Relaxed structures: Im-3m Li(110) on P6/mmm AlB2(10-11)

9 cells of Li(110) on 6 of AlB2(10-11), with [1-11] along [2-1-1-3]; the film is strained by −0.7% and −2.1% in the plane and +0.6% along its normal. The learned potential PET-MAD placed the film on the substrate, for up to three pairs of terminations. DFT then relaxed up to 6 Å on each side of the interface, with the rest of the substrate held and the rest of the film rigid, and the same atoms of each slab alone.

The interface (Al36B72Li45), relaxed in r2SCAN+rVV10:
153
Lattice="-2.9883 -8.332 0 8.965 0 0 0 0 35.84" pbc="T T F"
B -0.003 -6.354 6.842
B 2.986 -6.354 6.842
B 5.974 -6.354 6.842
B 1.491 -2.188 6.842
B 4.48 -2.188 6.842
B 7.468 -2.188 6.842
Al -1.5 -8.024 6.986
Al 1.489 -8.024 6.986
Al 4.477 -8.024 6.986
Al -0.006 -3.858 6.986
Al 2.983 -3.858 6.986
Al 5.971 -3.858 6.986
B -1.496 -5.745 7.354
B 1.492 -5.745 7.354
B 4.48 -5.745 7.354
B -0.002 -1.579 7.354
B 2.986 -1.579 7.354
B 5.974 -1.579 7.354
B -1.491 -4.662 8.732
B 1.497 -4.662 8.732
B 4.485 -4.662 8.732
B 0.003 -0.496 8.732
B 2.991 -0.496 8.732
B 5.98 -0.496 8.732
Al 0 -6.438 9.071
Al 2.988 -6.438 9.071
Al 5.977 -6.438 9.071
Al 1.494 -2.272 9.071
Al 4.482 -2.272 9.071
Al 7.471 -2.272 9.071
B -1.492 -8.277 9.38
B 1.496 -8.277 9.38
B 4.485 -8.277 9.38
B 0.002 -4.111 9.38
B 2.99 -4.111 9.38
B 5.979 -4.111 9.38
B -1.493 -7.176 10.719
B 1.495 -7.176 10.719
B 4.484 -7.176 10.719
B 0.001 -3.01 10.719
B 2.989 -3.01 10.719
B 5.978 -3.01 10.719
Al -1.494 -4.823 11.064
Al 1.494 -4.823 11.064
Al 4.482 -4.823 11.064
Al 0 -0.657 11.064
Al 2.988 -0.657 11.064
Al 5.977 -0.657 11.064
B 0 -6.638 11.402
B 2.988 -6.638 11.402
B 5.977 -6.638 11.402
B 1.494 -2.472 11.402
B 4.482 -2.472 11.402
B 7.471 -2.472 11.402
B 0 -5.566 12.754
B 2.988 -5.566 12.754
B 5.977 -5.566 12.754
B 1.494 -1.4 12.754
B 4.482 -1.4 12.754
B 7.471 -1.4 12.754
Al -1.494 -7.373 13.084
Al 1.494 -7.373 13.084
Al 4.485 -7.369 13.078
Al -0.002 -3.196 13.073
Al 2.99 -3.198 13.078
Al 5.973 -3.205 13.084
B -1.499 -5.022 13.417
B 1.495 -5.022 13.414
B 4.483 -5.02 13.418
B 5.973 -0.852 13.421
B 0.001 -0.848 13.415
B 2.988 -0.847 13.42
B 1.503 -3.913 14.731
B 7.471 -3.923 14.744
B 0.008 -8.098 14.776
B 2.996 -8.095 14.764
B 5.987 -8.098 14.768
B 4.485 -3.929 14.758
Al 2.997 -5.761 15.117
Al 5.981 -5.765 15.148
Al -0.006 -5.747 15.117
Al 7.466 -1.577 15.124
Al 1.5 -1.573 15.156
Al 4.47 -1.568 15.166
B 4.49 -7.556 15.427
B 0 -3.37 15.379
B 2.994 -3.362 15.408
B 5.975 -3.382 15.438
B -1.486 -7.559 15.456
B 1.497 -7.561 15.454
B -1.485 -6.412 16.795
B 1.497 -6.406 16.78
B 4.49 -6.45 16.794
B -0.005 -2.293 16.756
B 2.985 -2.273 16.804
B 5.968 -2.253 16.792
Al 4.481 -4.161 17.139
Al 1.508 -4.123 17.072
Al 2.95 -8.295 17.203
Al 7.421 -4.141 17.161
Al 0.007 -0.017 17.194
Al -0.068 -8.297 17.285
B 3.005 -5.874 17.389
B 0.014 -5.818 17.369
B 7.484 -1.752 17.388
B 5.972 -5.909 17.482
B 1.471 -1.815 17.489
B 4.473 -1.752 17.501
Li -0.066 -3.011 19.097
Li 3.009 -2.862 19.125
Li 4.415 -7.021 19.157
Li -1.292 -6.342 19.152
Li 1.592 -5.894 19.179
Li 6.201 -1.906 19.198
Li 5.695 -4.585 19.628
Li 1.253 -0.665 19.628
Li 4.22 -0.299 19.649
Li 7.996 -1.079 21.715
Li 0.361 -5.808 21.823
Li 3.642 -4.924 21.783
Li 1.417 -2.944 21.848
Li 2.734 -7.644 21.895
Li 6.124 -6.695 21.861
Li 7.17 -3.826 21.907
Li 4.717 -2.221 21.874
Li 2.492 -0.165 22.012
Li 1.091 -8.068 24.284
Li 4.411 -7.143 24.284
Li -1.234 -6.217 24.284
Li 2.087 -5.291 24.284
Li 5.407 -4.365 24.284
Li -0.237 -3.439 24.284
Li 3.083 -2.514 24.284
Li 6.403 -1.588 24.284
Li 0.759 -0.662 24.284
Li 2.755 -7.614 26.709
Li 6.075 -6.689 26.709
Li 0.431 -5.763 26.709
Li 3.751 -4.837 26.709
Li 7.072 -3.911 26.709
Li 1.427 -2.986 26.709
Li 4.747 -2.06 26.709
Li 8.068 -1.134 26.709
Li 2.423 -0.208 26.709
Li 1.092 -8.066 29.079
Li 4.412 -7.14 29.079
Li -1.232 -6.214 29.079
Li 2.088 -5.288 29.079
Li 5.408 -4.363 29.079
Li -0.236 -3.437 29.079
Li 3.084 -2.511 29.079
Li 6.404 -1.585 29.079
Li 0.76 -0.659 29.079

The strained slab of Im-3m Li(110) alone (Li45), relaxed in r2SCAN+rVV10:
45
Lattice="-2.9883 -8.332 0 8.965 0 0 0 0 23.04" pbc="T T F"
Li 1.087 -8.062 6.728
Li 4.408 -7.136 6.728
Li -1.237 -6.21 6.728
Li 2.084 -5.285 6.728
Li 5.404 -4.359 6.728
Li -0.241 -3.433 6.728
Li 3.08 -2.507 6.728
Li 6.4 -1.581 6.728
Li 0.755 -0.656 6.728
Li 2.75 -7.608 9.096
Li 6.07 -6.682 9.096
Li 0.426 -5.756 9.096
Li 3.746 -4.831 9.096
Li 7.066 -3.905 9.096
Li 1.422 -2.979 9.096
Li 4.742 -2.053 9.096
Li 8.063 -1.127 9.096
Li 2.418 -0.202 9.096
Li 1.087 -8.066 11.517
Li 4.407 -7.14 11.517
Li -1.238 -6.214 11.517
Li 2.083 -5.288 11.517
Li 5.403 -4.363 11.517
Li -0.241 -3.437 11.517
Li 3.079 -2.511 11.517
Li 6.399 -1.585 11.517
Li 0.755 -0.66 11.517
Li 2.751 -7.612 13.942
Li 6.071 -6.686 13.942
Li 0.427 -5.761 13.942
Li 3.747 -4.835 13.942
Li 7.067 -3.909 13.942
Li 1.423 -2.983 13.942
Li 4.743 -2.057 13.942
Li 8.064 -1.132 13.942
Li 2.419 -0.206 13.942
Li 1.088 -8.063 16.312
Li 4.408 -7.137 16.312
Li -1.236 -6.212 16.312
Li 2.084 -5.286 16.312
Li 5.404 -4.36 16.312
Li -0.24 -3.434 16.312
Li 3.08 -2.509 16.312
Li 6.401 -1.583 16.312
Li 0.756 -0.657 16.312
